Relaxed surfaces of Al2VO5 (Cmcm)

Miller indices refer to the conventional cell with roughly a = 3.6 Å, b = 9.5 Å, c = 9.5 Å. A slab's termination, or an adsorbate's site, needn't be the most stable one. Unless it was free, the lattice is the bulk crystal's, which may come from another functional.

A (011) slab with H added as an adsorbate (Al24HO60V12, net moment 13 μB), relaxed in r2SCAN+U with the first 30 atoms held:
97
Lattice="7.0921 0 0 -0.0301 13.4651 0 0 0 24.6935" pbc="T T F"
O 0.011 0.003 6.091
O 3.542 13.458 6.095
O 1.747 2.3 6.419
O 5.289 2.305 6.414
V 1.869 0.565 6.545
V 5.396 0.566 6.551
O 1.76 11.826 6.606
O 5.316 11.797 6.63
Al 3.536 11.547 6.672
Al -0.004 11.618 6.658
O 0.002 9.733 6.835
O 3.474 9.735 6.849
Al 1.757 3.705 7.512
Al 5.306 3.703 7.51
O 1.766 5.581 7.512
O 5.308 5.577 7.507
O 3.532 3.89 7.826
O 7.08 3.895 7.824
Al -0.009 5.888 8.081
Al 3.541 5.869 8.082
O 1.786 0.303 8.335
O 5.365 0.303 8.336
V -0.011 9.506 8.493
O -0.009 11.631 8.523
O 3.535 11.687 8.511
V 3.541 9.431 8.57
O -0.014 7.582 8.729
O 3.554 7.57 8.752
Al 1.774 11.897 8.839
Al 5.297 11.894 8.826
O 1.788 9.973 9.11
O 5.285 9.964 9.104
O 1.778 3.095 9.421
O 5.321 3.1 9.419
V -0.001 3.588 9.918
V 3.547 3.577 9.933
O -0.009 5.403 9.869
O 3.537 5.395 9.878
Al 1.795 1.033 9.994
Al 5.347 1.025 9.999
O 0.023 1.457 10.23
O 3.57 1.451 10.229
Al -0.005 7.149 10.54
O 1.757 12.677 10.472
O 5.309 12.664 10.473
Al 3.548 7.109 10.605
O -0.005 8.984 11.047
O 1.759 7.21 11.124
O 3.557 8.949 11.058
O 5.333 7.186 11.15
Al 1.775 9.04 11.594
Al 5.324 9.023 11.642
O 0.023 3.492 11.711
O 3.569 3.482 11.732
O 1.794 1.236 11.977
O 5.344 1.232 11.971
Al 0.023 1.681 12.207
Al 3.569 1.665 12.214
O 1.804 10.758 12.307
O 5.319 10.767 12.34
V 1.79 12.574 12.265
V 5.326 12.583 12.272
O 0.01 13.031 12.786
O 3.552 13.066 12.781
O 3.527 6.209 13.012
O 0.032 6.18 13.093
Al 0.019 4.253 13.348
Al 3.543 4.265 13.377
O 1.814 8.588 13.437
O 5.316 8.578 13.452
V 1.787 6.72 13.606
O 1.777 4.483 13.676
O 5.331 4.533 13.653
V 5.331 6.656 13.653
O 3.57 2.391 13.879
O 7.083 2.385 13.86
Al 1.813 10.279 14.101
Al 5.321 10.255 14.116
O 1.796 12.224 14.36
O 5.34 12.324 14.406
O 0.007 10.551 14.661
O 3.58 10.591 14.701
Al 0.018 12.396 14.653
Al 3.564 12.483 14.706
O 1.706 6.445 15.328
O 5.352 6.452 15.319
O 3.555 4.427 15.484
Al 1.777 4.635 15.519
Al 5.315 4.583 15.522
O -0.009 4.356 15.574
V 3.541 2.199 15.677
V 0.004 2.28 15.693
O 3.468 0.402 15.809
O 0.256 0.221 15.904
H 1.186 0.175 16.181
O 1.843 2.779 16.197
O 5.246 2.751 16.198

A (011) slab with H added as an adsorbate (Al24HO60V12, net moment 13 μB), relaxed in r2SCAN+U with the first 30 atoms held:
97
Lattice="7.0921 0 0 -0.0301 13.4651 0 0 0 24.6935" pbc="T T F"
O 0.011 0.003 6.091
O 3.542 13.458 6.095
O 1.747 2.3 6.419
O 5.289 2.305 6.414
V 1.869 0.565 6.545
V 5.396 0.566 6.551
O 1.76 11.826 6.606
O 5.316 11.797 6.63
Al 3.536 11.547 6.672
Al -0.004 11.618 6.658
O 0.002 9.733 6.835
O 3.474 9.735 6.849
Al 1.757 3.705 7.512
Al 5.306 3.703 7.51
O 1.766 5.581 7.512
O 5.308 5.577 7.507
O 3.532 3.89 7.826
O 7.08 3.895 7.824
Al -0.009 5.888 8.081
Al 3.541 5.869 8.082
O 1.786 0.303 8.335
O 5.365 0.303 8.336
V -0.011 9.506 8.493
O -0.009 11.631 8.523
O 3.535 11.687 8.511
V 3.541 9.431 8.57
O -0.014 7.582 8.729
O 3.554 7.57 8.752
Al 1.774 11.897 8.839
Al 5.297 11.894 8.826
O 1.787 9.973 9.109
O 5.284 9.964 9.1
O 1.777 3.096 9.422
O 5.32 3.1 9.42
V -0.002 3.586 9.92
V 3.545 3.579 9.938
O -0.013 5.402 9.869
O 3.532 5.396 9.878
Al 1.793 1.032 9.996
Al 5.344 1.024 10.001
O 0.021 1.455 10.231
O 3.568 1.454 10.231
Al -0.012 7.145 10.545
O 1.756 12.675 10.472
O 5.31 12.663 10.473
Al 3.542 7.116 10.592
O 1.761 7.206 11.125
O 3.551 8.949 11.065
O -0.013 8.973 11.056
O 5.319 7.18 11.151
Al 1.77 9.032 11.604
O 0.024 3.488 11.714
O 3.572 3.488 11.74
Al 5.317 9.01 11.659
O 1.792 1.234 11.979
O 5.34 1.231 11.972
Al 0.019 1.676 12.212
Al 3.566 1.669 12.214
O 1.786 10.751 12.309
O 5.312 10.759 12.345
V 1.779 12.571 12.266
V 5.316 12.577 12.273
O 0 13.034 12.788
O 3.543 13.054 12.781
O 0.036 6.194 13.084
O 3.528 6.187 13.091
Al 0.026 4.242 13.349
Al 3.548 4.259 13.397
O 1.766 8.581 13.447
O 5.304 8.571 13.47
V 1.767 6.717 13.625
O 1.772 4.475 13.692
O 5.347 4.527 13.67
V 5.326 6.649 13.691
O -0.004 2.377 13.866
O 3.573 2.379 13.882
Al 1.785 10.278 14.105
Al 5.306 10.255 14.122
O 1.78 12.221 14.357
O 5.326 12.316 14.408
O -0.01 10.552 14.671
O 3.559 10.581 14.696
Al 0.003 12.398 14.664
Al 3.549 12.475 14.707
O 1.817 6.438 15.354
O 5.368 6.439 15.355
O 3.569 4.398 15.49
Al 1.791 4.631 15.535
Al 5.33 4.566 15.54
O 0.005 4.356 15.605
V 3.548 2.184 15.682
V 0.016 2.274 15.702
O 3.466 0.388 15.819
O 0.245 0.208 15.93
H 1.175 0.17 16.21
O 5.259 2.735 16.204
O 1.851 2.765 16.205

A (011) slab with H added as an adsorbate (Al24HO60V12, net moment 13 μB), relaxed in r2SCAN+U with the first 30 atoms held:
97
Lattice="7.0921 0 0 -0.0301 13.4651 0 0 0 24.6935" pbc="T T F"
O 0.011 0.003 6.091
O 3.542 13.458 6.095
O 1.747 2.3 6.419
O 5.289 2.305 6.414
V 1.869 0.565 6.545
V 5.396 0.566 6.551
O 1.76 11.826 6.606
O 5.316 11.797 6.63
Al 3.536 11.547 6.672
Al -0.004 11.618 6.658
O 0.002 9.733 6.835
O 3.474 9.735 6.849
Al 1.757 3.705 7.512
Al 5.306 3.703 7.51
O 1.766 5.581 7.512
O 5.308 5.577 7.507
O 3.532 3.89 7.826
O 7.08 3.895 7.824
Al -0.009 5.888 8.081
Al 3.541 5.869 8.082
O 1.786 0.303 8.335
O 5.365 0.303 8.336
V -0.011 9.506 8.493
O -0.009 11.631 8.523
O 3.535 11.687 8.511
V 3.541 9.431 8.57
O -0.014 7.582 8.729
O 3.554 7.57 8.752
Al 1.774 11.897 8.839
Al 5.297 11.894 8.826
O 1.788 9.961 9.105
O 5.281 9.966 9.119
O 1.778 3.137 9.41
O 5.323 3.086 9.413
V 0.01 3.597 9.913
V 3.538 3.563 9.905
O 3.543 5.388 9.878
O 7.066 5.408 9.865
Al 1.797 0.95 10.026
Al 5.354 1.046 9.992
O 3.563 1.437 10.238
O 0.04 1.484 10.218
Al -0.014 7.153 10.531
O 1.747 12.647 10.457
O 5.313 12.677 10.496
Al 3.54 7.102 10.603
O 7.069 8.991 11.013
O 1.747 7.203 11.122
O 3.55 8.926 11.064
O 5.331 7.174 11.169
Al 5.316 9.043 11.62
Al 1.758 9.055 11.583
O 0.036 3.537 11.725
O 3.578 3.454 11.703
O 1.768 1.243 11.998
O 5.381 1.265 11.958
Al 3.573 1.645 12.224
Al 0.035 1.746 12.172
V 1.762 12.568 12.322
V 5.325 12.601 12.285
O 1.818 10.68 12.364
O 5.235 10.773 12.372
O 3.594 13.234 12.89
O 0.037 6.159 13.044
O 3.541 6.187 12.967
O 6.994 12.951 12.985
Al 3.563 4.281 13.268
Al 0.039 4.277 13.385
O 1.65 8.52 13.423
O 5.374 8.568 13.426
V 1.771 6.697 13.541
V 5.337 6.656 13.578
O 1.827 4.489 13.681
O 5.319 4.539 13.662
O 0.022 2.42 13.862
O 3.608 2.451 13.891
Al 1.69 10.22 14.092
Al 5.305 10.226 14.129
O 1.883 12.09 14.533
O 5.118 12.056 14.624
O 7.055 10.542 14.702
Al 3.508 12.803 14.697
O 3.486 9.923 14.812
Al 7.038 12.385 14.764
H 3.479 8.973 15.001
O 1.911 6.483 15.28
O 5.326 6.503 15.262
O 0.035 4.448 15.507
Al 5.356 4.646 15.517
Al 1.826 4.685 15.515
V 0.101 2.158 15.638
V 3.644 2.306 15.695
O 3.598 4.411 15.707
O 7.083 0.401 15.755
O 3.49 0.573 15.895
O 1.775 2.79 16.106
O 5.389 2.777 16.114

A (011) slab with H added as an adsorbate (Al24HO60V12, net moment 13 μB), relaxed in r2SCAN+U with the first 30 atoms held:
97
Lattice="7.0921 0 0 -0.0301 13.4651 0 0 0 24.6935" pbc="T T F"
O 0.011 0.003 6.091
O 3.542 13.458 6.095
O 1.747 2.3 6.419
O 5.289 2.305 6.414
V 1.869 0.565 6.545
V 5.396 0.566 6.551
O 1.76 11.826 6.606
O 5.316 11.797 6.63
Al 3.536 11.547 6.672
Al -0.004 11.618 6.658
O 0.002 9.733 6.835
O 3.474 9.735 6.849
Al 1.757 3.705 7.512
Al 5.306 3.703 7.51
O 1.766 5.581 7.512
O 5.308 5.577 7.507
O 3.532 3.89 7.826
O 7.08 3.895 7.824
Al -0.009 5.888 8.081
Al 3.541 5.869 8.082
O 1.786 0.303 8.335
O 5.365 0.303 8.336
V -0.011 9.506 8.493
O -0.009 11.631 8.523
O 3.535 11.687 8.511
V 3.541 9.431 8.57
O -0.014 7.582 8.729
O 3.554 7.57 8.752
Al 1.774 11.897 8.839
Al 5.297 11.894 8.826
O 5.287 9.989 8.952
O 1.791 9.922 9.309
O 5.322 3.111 9.448
O 1.769 3.164 9.412
V 3.529 3.57 9.933
O 0.008 5.419 9.886
O 3.528 5.409 9.894
Al 1.788 0.939 10.036
Al 5.338 1.02 10.012
V 0.006 3.59 9.953
O 0.029 1.463 10.232
O 3.549 1.455 10.215
O 1.751 12.615 10.441
Al -0.016 7.167 10.536
O 5.307 12.66 10.483
Al 3.555 7.132 10.594
O 6.991 9.037 10.912
O 3.638 8.991 10.953
O 1.758 7.384 11.07
Al 1.767 9.259 11.123
O 5.332 7.153 11.241
O 3.537 3.462 11.737
Al 5.325 9.032 11.68
O 0.038 3.487 11.764
O 1.788 1.207 11.98
O 5.333 1.265 11.953
Al 0.024 1.63 12.214
Al 3.554 1.613 12.23
V 1.743 12.524 12.298
V 5.292 12.583 12.303
O 1.768 10.54 12.355
O 5.281 10.749 12.371
O 3.57 13.091 12.847
O 7.008 13.08 12.856
O 3.505 6.178 13.146
O 0.063 6.13 13.222
Al 3.556 4.214 13.346
Al 0.024 4.208 13.428
O 5.408 8.557 13.504
O 5.312 4.484 13.724
V 5.321 6.613 13.714
O 1.82 4.457 13.804
O 0.026 2.359 13.89
O 3.573 2.38 13.897
V 1.781 6.533 13.931
H 0.442 8.493 13.929
O 1.417 8.462 13.992
Al 1.743 10.286 14.134
Al 5.281 10.28 14.153
O 1.737 12.198 14.403
O 5.267 12.213 14.465
O 3.505 10.502 14.695
O 7.044 10.556 14.71
Al 3.503 12.409 14.683
Al 7.044 12.414 14.692
O 5.333 6.386 15.376
O 0.02 4.291 15.624
Al 5.345 4.488 15.59
O 1.833 6.273 15.588
V 0.093 2.036 15.671
V 3.654 2.056 15.692
Al 1.817 4.417 15.672
O 3.496 0.344 15.804
O 7.087 0.318 15.833
O 3.595 4.255 15.775
O 5.368 2.602 16.126
O 1.787 2.608 16.164

A (011) slab with H added as an adsorbate (Al24HO60V12, net moment 13 μB), relaxed in r2SCAN+U with the first 30 atoms held:
97
Lattice="7.0921 0 0 -0.0301 13.4651 0 0 0 24.6935" pbc="T T F"
O 0.011 0.003 6.091
O 3.542 13.458 6.095
O 1.747 2.3 6.419
O 5.289 2.305 6.414
V 1.869 0.565 6.545
V 5.396 0.566 6.551
O 1.76 11.826 6.606
O 5.316 11.797 6.63
Al 3.536 11.547 6.672
Al -0.004 11.618 6.658
O 0.002 9.733 6.835
O 3.474 9.735 6.849
Al 1.757 3.705 7.512
Al 5.306 3.703 7.51
O 1.766 5.581 7.512
O 5.308 5.577 7.507
O 3.532 3.89 7.826
O 7.08 3.895 7.824
Al -0.009 5.888 8.081
Al 3.541 5.869 8.082
O 1.786 0.303 8.335
O 5.365 0.303 8.336
V -0.011 9.506 8.493
O -0.009 11.631 8.523
O 3.535 11.687 8.511
V 3.541 9.431 8.57
O -0.014 7.582 8.729
O 3.554 7.57 8.752
Al 1.774 11.897 8.839
Al 5.297 11.894 8.826
O 5.286 9.99 8.964
O 1.791 9.939 9.322
O 1.829 3.005 9.385
O 5.262 3 9.398
V 3.544 3.54 9.896
V 0.002 3.581 9.934
O 3.525 5.393 9.884
O 0.01 5.468 9.872
Al 1.782 1.051 9.989
Al 5.341 1.051 9.993
O 0.016 1.419 10.282
O 3.558 1.378 10.284
Al -0.014 7.132 10.523
O 1.75 12.643 10.481
O 5.31 12.649 10.474
Al 3.549 7.107 10.597
O 7.005 9.03 10.945
O 3.617 8.997 10.983
O 1.763 7.376 11.083
Al 1.761 9.239 11.121
O 5.32 7.165 11.242
O 3.544 3.446 11.734
Al 5.322 9.001 11.673
O 0.034 3.481 11.837
O 1.781 1.171 12.034
O 5.338 1.191 12.027
Al 3.559 1.64 12.212
Al 0.017 1.705 12.203
O 1.759 10.646 12.322
O 5.282 10.73 12.348
V 1.727 12.541 12.268
V 5.288 12.553 12.265
O 3.508 12.992 12.782
O 7.062 12.955 12.806
O 3.51 6.168 13.136
O 0.051 6.133 13.237
Al 3.555 4.211 13.331
Al 0.017 4.202 13.428
O 5.406 8.557 13.515
V 5.317 6.604 13.732
O 1.818 4.463 13.823
O 5.305 4.483 13.762
O 0.024 2.329 13.939
O 3.57 2.373 13.903
V 1.779 6.528 13.905
H 0.448 8.496 13.859
O 1.426 8.499 13.893
Al 1.733 10.305 14.134
Al 5.277 10.274 14.131
O 1.729 12.215 14.376
O 5.263 12.239 14.397
O 3.499 10.523 14.677
O 7.04 10.57 14.71
Al 3.5 12.421 14.675
Al 7.035 12.424 14.698
O 5.328 6.391 15.396
Al 5.335 4.493 15.62
O 1.833 6.305 15.561
V 0.076 2.038 15.703
V 3.64 2.063 15.692
O 0.016 4.294 15.672
Al 1.813 4.429 15.684
O 3.498 0.332 15.793
O 7.075 0.302 15.845
O 3.585 4.266 15.81
O 5.353 2.599 16.148
O 1.787 2.6 16.177

A (011) slab with H added as an adsorbate (Al24HO60V12, net moment 13 μB), relaxed in r2SCAN+U with the first 30 atoms held:
97
Lattice="7.0921 0 0 -0.0301 13.4651 0 0 0 24.6935" pbc="T T F"
O 0.011 0.003 6.091
O 3.542 13.458 6.095
O 1.747 2.3 6.419
O 5.289 2.305 6.414
V 1.869 0.565 6.545
V 5.396 0.566 6.551
O 1.76 11.826 6.606
O 5.316 11.797 6.63
Al 3.536 11.547 6.672
Al -0.004 11.618 6.658
O 0.002 9.733 6.835
O 3.474 9.735 6.849
Al 1.757 3.705 7.512
Al 5.306 3.703 7.51
O 1.766 5.581 7.512
O 5.308 5.577 7.507
O 3.532 3.89 7.826
O 7.08 3.895 7.824
Al -0.009 5.888 8.081
Al 3.541 5.869 8.082
O 1.786 0.303 8.335
O 5.365 0.303 8.336
V -0.011 9.506 8.493
O -0.009 11.631 8.523
O 3.535 11.687 8.511
V 3.541 9.431 8.57
O -0.014 7.582 8.729
O 3.554 7.57 8.752
Al 1.774 11.897 8.839
Al 5.297 11.894 8.826
O 5.287 9.99 8.961
O 1.789 9.939 9.319
O 1.713 3 9.393
O 5.378 3.008 9.402
V 0.002 3.55 9.906
V 3.542 3.577 9.936
O 0.007 5.396 9.876
O 3.519 5.463 9.879
Al 1.79 1.048 9.991
Al 5.332 1.047 9.995
O 0.014 1.372 10.302
O 3.558 1.421 10.28
Al 7.075 7.14 10.535
O 1.757 12.642 10.482
O 5.305 12.645 10.476
Al 3.549 7.109 10.577
O 7.002 9.037 10.935
O 3.615 8.988 10.984
O 1.751 7.374 11.078
Al 1.76 9.237 11.119
O 5.332 7.164 11.229
O 0.029 3.443 11.743
Al 5.321 8.994 11.678
O 3.537 3.495 11.839
O 1.802 1.166 12.042
O 5.317 1.183 12.037
Al 0.017 1.624 12.222
Al 3.558 1.721 12.202
O 1.746 10.636 12.326
O 5.286 10.718 12.346
V 1.741 12.531 12.271
V 5.267 12.548 12.266
O 3.501 12.911 12.808
O -0.027 12.999 12.79
O 0.055 6.127 13.204
O 3.515 6.164 13.243
Al 0.02 4.204 13.346
Al 3.556 4.198 13.443
O 5.411 8.542 13.52
O 1.772 4.454 13.849
O 5.352 4.474 13.785
V 5.328 6.592 13.779
O 3.57 2.325 13.94
O 0.025 2.369 13.913
V 1.767 6.516 13.943
H 0.45 8.488 13.874
O 1.427 8.484 13.91
Al 1.727 10.293 14.138
Al 5.282 10.263 14.129
O 1.722 12.2 14.385
O 5.267 12.226 14.396
O 3.5 10.505 14.677
O 7.037 10.557 14.71
Al 3.498 12.393 14.688
Al 7.033 12.416 14.684
O 5.374 6.369 15.436
Al 5.36 4.461 15.645
O 1.793 6.288 15.598
V 3.637 2.01 15.706
V 0.083 2.051 15.702
O 3.587 4.273 15.709
Al 1.797 4.413 15.711
O 3.504 0.279 15.835
O 7.066 0.319 15.806
O 0.02 4.247 15.834
O 1.807 2.578 16.186
O 5.339 2.573 16.155

A (011) slab with H added as an adsorbate (Al24HO60V12, net moment 13 μB), relaxed in r2SCAN+U with the first 30 atoms held:
97
Lattice="7.0921 0 0 -0.0301 13.4651 0 0 0 24.6935" pbc="T T F"
O 0.011 0.003 6.091
O 3.542 13.458 6.095
O 1.747 2.3 6.419
O 5.289 2.305 6.414
V 1.869 0.565 6.545
V 5.396 0.566 6.551
O 1.76 11.826 6.606
O 5.316 11.797 6.63
Al 3.536 11.547 6.672
Al -0.004 11.618 6.658
O 0.002 9.733 6.835
O 3.474 9.735 6.849
Al 1.757 3.705 7.512
Al 5.306 3.703 7.51
O 1.766 5.581 7.512
O 5.308 5.577 7.507
O 3.532 3.89 7.826
O 7.08 3.895 7.824
Al -0.009 5.888 8.081
Al 3.541 5.869 8.082
O 1.786 0.303 8.335
O 5.365 0.303 8.336
V -0.011 9.506 8.493
O -0.009 11.631 8.523
O 3.535 11.687 8.511
V 3.541 9.431 8.57
O -0.014 7.582 8.729
O 3.554 7.57 8.752
Al 1.774 11.897 8.839
Al 5.297 11.894 8.826
O 5.287 9.975 8.951
O 1.791 9.936 9.323
O 1.773 3.092 9.433
O 5.319 3.185 9.424
V 3.547 3.57 9.93
V 7.082 3.587 9.948
O 0.015 5.416 9.884
O 3.515 5.406 9.89
Al 5.34 0.927 10.041
Al 1.79 1.027 10.004
O 0.003 1.467 10.228
O 3.578 1.451 10.215
O 5.315 12.619 10.433
Al -0.015 7.161 10.536
O 1.754 12.657 10.486
Al 3.551 7.127 10.599
O 7.015 9.021 10.945
O 3.609 8.978 10.989
O 1.757 7.358 11.077
Al 1.764 9.253 11.141
O 5.33 7.162 11.213
O 3.553 3.458 11.735
Al 5.325 9.011 11.696
O 0.036 3.486 11.758
O 1.788 1.247 11.952
O 5.337 1.227 11.979
Al 0.015 1.633 12.212
Al 3.567 1.615 12.227
O 1.762 10.668 12.335
V 5.29 12.55 12.305
V 1.74 12.568 12.301
O 5.282 10.657 12.378
O 3.452 13.096 12.847
O 0.037 13.081 12.855
O 3.526 6.168 13.136
O 0.053 6.122 13.205
Al 3.564 4.209 13.347
Al 0.025 4.204 13.419
O 5.426 8.508 13.539
O 5.32 4.469 13.736
V 5.328 6.598 13.744
O 1.82 4.465 13.787
H 0.442 8.511 13.83
O 1.422 8.496 13.848
O 0.034 2.36 13.888
O 3.57 2.378 13.896
V 1.783 6.537 13.874
Al 1.737 10.306 14.146
Al 5.281 10.261 14.127
O 1.736 12.195 14.43
O 5.269 12.225 14.435
O 3.502 10.504 14.687
O 7.047 10.554 14.712
Al 3.507 12.413 14.682
Al 7.041 12.418 14.694
O 5.345 6.367 15.405
O 1.834 6.307 15.531
O 0.029 4.295 15.635
Al 5.347 4.483 15.604
V 0.093 2.047 15.672
V 3.653 2.057 15.689
Al 1.821 4.436 15.655
O 3.508 0.344 15.806
O 7.081 0.328 15.829
O 3.591 4.27 15.767
O 5.367 2.613 16.128
O 1.792 2.613 16.151

A (011) slab with H added as an adsorbate (Al24HO60V12, net moment 13 μB), relaxed in r2SCAN+U with the first 30 atoms held:
97
Lattice="7.0921 0 0 -0.0301 13.4651 0 0 0 24.6935" pbc="T T F"
O 0.011 0.003 6.091
O 3.542 13.458 6.095
O 1.747 2.3 6.419
O 5.289 2.305 6.414
V 1.869 0.565 6.545
V 5.396 0.566 6.551
O 1.76 11.826 6.606
O 5.316 11.797 6.63
Al 3.536 11.547 6.672
Al -0.004 11.618 6.658
O 0.002 9.733 6.835
O 3.474 9.735 6.849
Al 1.757 3.705 7.512
Al 5.306 3.703 7.51
O 1.766 5.581 7.512
O 5.308 5.577 7.507
O 3.532 3.89 7.826
O 7.08 3.895 7.824
Al -0.009 5.888 8.081
Al 3.541 5.869 8.082
O 1.786 0.303 8.335
O 5.365 0.303 8.336
V -0.011 9.506 8.493
O -0.009 11.631 8.523
O 3.535 11.687 8.511
V 3.541 9.431 8.57
O -0.014 7.582 8.729
O 3.554 7.57 8.752
Al 1.774 11.897 8.839
Al 5.297 11.894 8.826
O 1.785 9.978 9.087
O 5.282 9.957 9.138
O 1.774 3.094 9.417
O 5.321 3.105 9.418
V -0.005 3.586 9.926
V 3.541 3.578 9.929
O -0.013 5.406 9.872
O 3.517 5.399 9.878
Al 1.792 1.037 9.988
Al 5.342 1.028 9.994
O 0.017 1.457 10.222
O 3.569 1.455 10.216
Al 7.068 7.146 10.546
O 1.765 12.68 10.469
O 5.32 12.67 10.468
Al 3.534 7.109 10.607
O -0.004 8.985 11.033
O 5.312 7.231 11.098
O 3.507 8.955 11.055
O 1.745 7.18 11.212
Al 5.299 9.049 11.589
Al 1.746 9.068 11.628
O 0.034 3.48 11.718
O 3.57 3.481 11.722
O 1.795 1.244 11.957
O 5.338 1.239 11.966
Al 0.022 1.664 12.197
Al 3.566 1.666 12.199
O 1.74 10.792 12.31
O 5.276 10.764 12.31
V 1.739 12.601 12.265
V 5.284 12.585 12.265
O -0.03 13.073 12.77
O 3.517 13.071 12.774
O 7.034 6.138 13.033
O 3.624 6.167 12.992
Al 0.013 4.252 13.358
Al 3.568 4.258 13.369
V 1.77 6.727 13.42
O 1.732 8.632 13.446
O 5.286 8.579 13.431
V 5.328 6.694 13.601
O 5.336 4.444 13.68
O 1.792 4.533 13.667
O 0.049 2.377 13.858
O 3.554 2.378 13.86
Al 1.734 10.311 14.105
Al 5.275 10.285 14.1
O 1.726 12.277 14.372
O 5.273 12.277 14.356
O 3.508 10.592 14.679
O 7.044 10.589 14.679
Al 3.501 12.468 14.685
Al 7.041 12.467 14.684
O 5.462 6.413 15.33
O 3.569 4.377 15.536
Al 1.797 4.569 15.518
Al 5.349 4.59 15.508
O 1.717 6.403 15.506
V 0.087 2.134 15.649
V 3.631 2.128 15.645
O 0.027 4.305 15.574
O 3.524 0.389 15.791
O 7.056 0.395 15.784
H 0.882 6.756 15.834
O 1.805 2.697 16.106
O 5.328 2.696 16.102
